Relaxed structures: Cmc21 WP2(010) on Fm-3m TiN(100)

6 cells of WP2(010) on 10 of TiN(100), with [001] along [01-2]; the film is strained by −0.5% and −4.8% in the plane and +1.3% along its normal. The learned potential PET-MAD placed the film on the substrate, for up to three pairs of terminations. DFT then relaxed up to 6 Å on each side of the interface, with the rest of the substrate held and the rest of the film rigid, and the same atoms of each slab alone.

The interface (60 N, 72 P, 60 Ti and 36 W atoms), relaxed in r2SCAN+rVV10:
228
Lattice="2.9929 8.9787 0 -8.9787 2.9929 0 0 0 43.2" pbc="T T F"
N -8.977 2.992 6.98
N -5.984 2.992 6.98
N -2.991 2.992 6.98
N 0.001 2.992 6.98
N -5.984 5.985 6.98
N -2.991 5.985 6.98
N 0.001 5.985 6.98
N -5.984 8.978 6.98
N -2.991 8.978 6.98
N 0.001 8.978 6.98
Ti -1.496 1.494 7.162
Ti -7.482 4.487 7.162
Ti -4.489 4.487 7.162
Ti -1.496 4.487 7.162
Ti 1.497 4.487 7.162
Ti -4.489 7.48 7.162
Ti -1.496 7.48 7.162
Ti 1.497 7.48 7.162
Ti -4.489 10.473 7.162
Ti -1.496 10.473 7.162
N -1.497 1.495 9.143
N -7.482 4.488 9.143
N -4.49 4.488 9.143
N -1.497 4.488 9.143
N 1.496 4.488 9.143
N -4.49 7.48 9.143
N -1.497 7.481 9.143
N 1.496 7.481 9.143
N -4.49 10.473 9.143
N -1.497 10.473 9.143
Ti -5.988 2.991 9.163
Ti -2.995 2.991 9.163
Ti -0.002 2.991 9.163
Ti -5.988 5.984 9.163
Ti -2.995 5.984 9.163
Ti -0.002 5.984 9.163
Ti -5.988 8.977 9.163
Ti -2.995 8.977 9.163
Ti -0.002 8.977 9.163
Ti 2.991 8.977 9.163
Ti -1.499 1.496 11.243
Ti -7.485 4.489 11.243
Ti -4.492 4.489 11.243
Ti -1.499 4.489 11.243
Ti 1.494 4.489 11.243
Ti -4.492 7.482 11.243
Ti -1.499 7.482 11.243
Ti 1.494 7.482 11.243
Ti -4.492 10.475 11.243
Ti -1.499 10.475 11.243
N -5.986 2.992 11.273
N -2.993 2.992 11.273
N 0 2.992 11.273
N -5.986 5.984 11.273
N -2.993 5.984 11.273
N 0 5.984 11.273
N -5.986 8.977 11.273
N -2.993 8.977 11.273
N 0 8.977 11.273
N 2.992 8.977 11.273
N -7.481 4.488 13.343
N -4.487 4.49 13.344
N -1.494 4.485 13.347
N 1.495 4.487 13.349
N -4.496 7.483 13.345
N -1.503 7.479 13.341
N 1.491 7.48 13.346
N -1.497 1.493 13.352
Ti -5.979 2.991 13.397
Ti -2.992 2.991 13.402
Ti -0.002 2.989 13.4
Ti -5.987 5.984 13.403
Ti -2.995 5.983 13.395
Ti -0.002 5.982 13.405
Ti -5.992 8.98 13.398
Ti -3.002 8.979 13.399
Ti -0.008 8.977 13.399
N -4.493 10.476 13.351
N -1.498 10.473 13.356
Ti -5.985 11.97 13.405
Ti -1.522 1.504 15.487
N -5.985 2.989 15.517
N -2.99 2.982 15.509
N 0.009 2.98 15.516
Ti -4.472 4.447 15.464
Ti -7.479 4.483 15.46
Ti -1.482 4.459 15.47
Ti 1.49 4.49 15.473
N -5.976 5.984 15.505
N -2.994 5.982 15.495
N -0.011 5.981 15.511
Ti -4.5 7.512 15.461
Ti -1.514 7.506 15.459
Ti 1.49 7.479 15.467
N -5.997 8.985 15.516
N -3.001 8.984 15.512
N -0.009 8.978 15.524
N 2.988 8.977 15.507
Ti -4.472 10.466 15.486
Ti -1.506 10.473 15.506
N -7.449 4.471 17.521
N -4.438 4.515 17.538
Ti -0.01 5.948 17.521
Ti -5.967 6.005 17.492
Ti -2.99 5.987 17.485
N -1.547 7.455 17.505
N 1.459 7.513 17.535
Ti 2.988 8.978 17.492
N -1.488 1.469 17.589
Ti -5.955 3.04 17.591
Ti -2.915 2.997 17.591
Ti 0.067 2.962 17.602
N -1.479 4.498 17.593
N -7.482 7.468 17.614
N -4.506 7.461 17.557
Ti -0.057 8.917 17.578
Ti -6.047 9 17.609
Ti -3.08 8.992 17.6
N -4.509 10.498 17.612
N -1.505 10.462 17.639
P 0.506 2.07 20.141
P -5.513 3.821 20.137
P -0.815 7.591 20.135
P -3.796 8.514 20.119
P -6.821 9.339 20.111
P -2.457 2.919 20.158
P -1.868 4.531 21.541
P -4.853 5.496 21.485
W 0.226 5.833 21.532
W -2.762 6.809 21.525
W -1.31 1.306 21.6
W -4.302 2.305 21.616
W -7.346 3.313 21.571
P 1.124 3.553 21.597
W -5.723 7.776 21.561
P 2.568 7.972 21.596
P -0.392 9.011 21.705
P -3.404 10.005 21.653
P 1.87 5.757 23.345
P -1.133 6.778 23.347
P -4.089 7.756 23.349
P 0.349 1.315 23.369
P -2.62 2.299 23.379
P -5.655 3.298 23.361
W -0.555 3.558 23.514
W -3.551 4.537 23.478
W -6.529 5.534 23.494
W 0.957 8.011 23.535
W -5.048 10.018 23.523
W -2.045 9.029 23.557
P 1.381 4.337 24.831
P -1.625 5.346 24.82
P -4.605 6.332 24.818
P 2.886 8.843 24.833
P -0.103 9.833 24.849
P -3.113 10.837 24.843
P -0.856 2.64 25.851
P -3.848 3.637 25.851
P -6.841 4.635 25.851
P 0.641 7.129 25.851
P -2.352 8.127 25.851
P -5.345 9.124 25.851
W 0.207 0.806 27.123
W -2.786 1.804 27.123
W -5.779 2.801 27.123
W 1.703 5.295 27.123
W -1.29 6.293 27.123
W -4.283 7.291 27.123
P -0.37 4.052 27.361
P -3.363 5.049 27.361
P -6.356 6.047 27.361
P 1.126 8.541 27.361
P -1.867 9.539 27.361
P -4.86 10.536 27.361
P -1.121 1.807 28.952
P -4.114 2.804 28.952
P -7.107 3.802 28.952
P 0.375 6.296 28.952
P -2.618 7.294 28.952
P -5.611 8.291 28.952
W 0.954 3.051 29.191
W -2.039 4.049 29.191
W -5.032 5.047 29.191
W 2.45 7.541 29.191
W -0.543 8.538 29.191
W -3.535 9.536 29.191
P -0.109 4.884 30.463
P -3.102 5.882 30.463
P -6.095 6.88 30.463
P 1.387 9.374 30.463
P -1.606 10.371 30.463
P -4.598 11.369 30.463
P 0.629 2.101 31.476
P -2.364 3.099 31.476
P -5.357 4.096 31.476
P 2.126 6.59 31.476
P -0.867 7.588 31.476
P -3.86 8.586 31.476
W -1.296 1.309 32.788
W -4.289 2.306 32.788
W -7.282 3.304 32.788
W 0.2 5.798 32.788
W -2.793 6.796 32.788
W -5.786 7.793 32.788
P 1.116 3.556 32.944
P -1.877 4.553 32.944
P -4.869 5.551 32.944
P 2.613 8.045 32.944
P -0.38 9.043 32.944
P -3.373 10.04 32.944
W -0.542 3.569 34.709
W -3.535 4.566 34.709
W -6.528 5.564 34.709
W 0.954 8.058 34.709
W -2.038 9.056 34.709
W -5.031 10.053 34.709
P 0.357 1.279 34.751
P -2.636 2.276 34.751
P -5.629 3.274 34.751
P 1.853 5.768 34.751
P -1.14 6.766 34.751
P -4.133 7.763 34.751
P 1.336 4.212 36.204
P -1.657 5.21 36.204
P -4.65 6.207 36.204
P 2.832 8.701 36.204
P -0.16 9.699 36.204
P -3.153 10.697 36.204

The strained slab of Cmc21 WP2(010) alone (72 P and 36 W atoms), relaxed in r2SCAN+rVV10:
108
Lattice="2.9929 8.9787 0 -8.9787 2.9929 0 0 0 30.24" pbc="T T F"
P 0.601 2.021 7.046
P -2.392 3.019 7.046
P -5.385 4.017 7.046
P 2.098 6.511 7.046
P -0.895 7.508 7.046
P -3.888 8.506 7.046
W -1.291 1.334 8.512
W -4.284 2.332 8.512
W -7.276 3.329 8.512
W 0.206 5.824 8.512
W -2.787 6.821 8.512
W -5.78 7.819 8.512
P 1.097 3.508 8.593
P -1.896 4.506 8.593
P -4.889 5.504 8.593
P 2.593 7.998 8.593
P -0.4 8.995 8.593
P -3.393 9.993 8.593
P 0.351 1.272 10.31
P -2.642 2.27 10.31
P -5.635 3.267 10.31
P 1.848 5.762 10.31
P -1.145 6.759 10.31
P -4.138 7.757 10.31
W -0.562 3.521 10.49
W -3.555 4.519 10.49
W -6.548 5.516 10.49
W 0.934 8.011 10.49
W -2.058 9.008 10.49
W -5.051 10.006 10.49
P 1.372 4.335 11.794
P -1.62 5.333 11.794
P -4.613 6.33 11.794
P 2.869 8.825 11.794
P -0.124 9.822 11.794
P -3.117 10.82 11.794
P -0.867 2.626 12.813
P -3.86 3.624 12.813
P -6.853 4.622 12.813
P 0.63 7.116 12.813
P -2.363 8.113 12.813
P -5.356 9.111 12.813
W 0.195 0.793 14.085
W -2.798 1.79 14.085
W -5.79 2.788 14.085
W 1.692 5.282 14.085
W -1.301 6.28 14.085
W -4.294 7.277 14.085
P -0.382 4.038 14.323
P -3.375 5.036 14.323
P -6.368 6.034 14.323
P 1.115 8.528 14.323
P -1.878 9.525 14.323
P -4.871 10.523 14.323
P -1.133 1.794 15.914
P -4.126 2.791 15.914
P -7.119 3.789 15.914
P 0.364 6.283 15.914
P -2.629 7.28 15.914
P -5.622 8.278 15.914
W 0.943 3.038 16.153
W -2.05 4.036 16.153
W -5.043 5.033 16.153
W 2.439 7.527 16.153
W -0.554 8.525 16.153
W -3.547 9.523 16.153
P -0.12 4.871 17.425
P -3.113 5.869 17.425
P -6.106 6.866 17.425
P 1.376 9.36 17.425
P -1.617 10.358 17.425
P -4.61 11.356 17.425
P 0.618 2.088 18.438
P -2.375 3.085 18.438
P -5.368 4.083 18.438
P 2.114 6.577 18.438
P -0.878 7.575 18.438
P -3.871 8.572 18.438
W -1.308 1.295 19.75
W -4.301 2.293 19.75
W -7.294 3.291 19.75
W 0.189 5.785 19.75
W -2.804 6.782 19.75
W -5.797 7.78 19.75
P 1.105 3.542 19.906
P -1.888 4.54 19.906
P -4.881 5.538 19.906
P 2.602 8.032 19.906
P -0.391 9.029 19.906
P -3.384 10.027 19.906
P 0.346 1.265 21.712
P -2.647 2.263 21.712
P -5.64 3.26 21.712
W -0.553 3.555 21.671
W -3.546 4.553 21.671
W -6.539 5.551 21.671
P 1.842 5.755 21.712
P -1.151 6.752 21.712
P -4.144 7.75 21.712
W 0.943 8.045 21.671
W -2.05 9.042 21.671
W -5.043 10.04 21.671
P 1.325 4.199 23.165
P -1.668 5.196 23.165
P -4.661 6.194 23.165
P 2.821 8.688 23.165
P -0.172 9.686 23.165
P -3.165 10.683 23.165
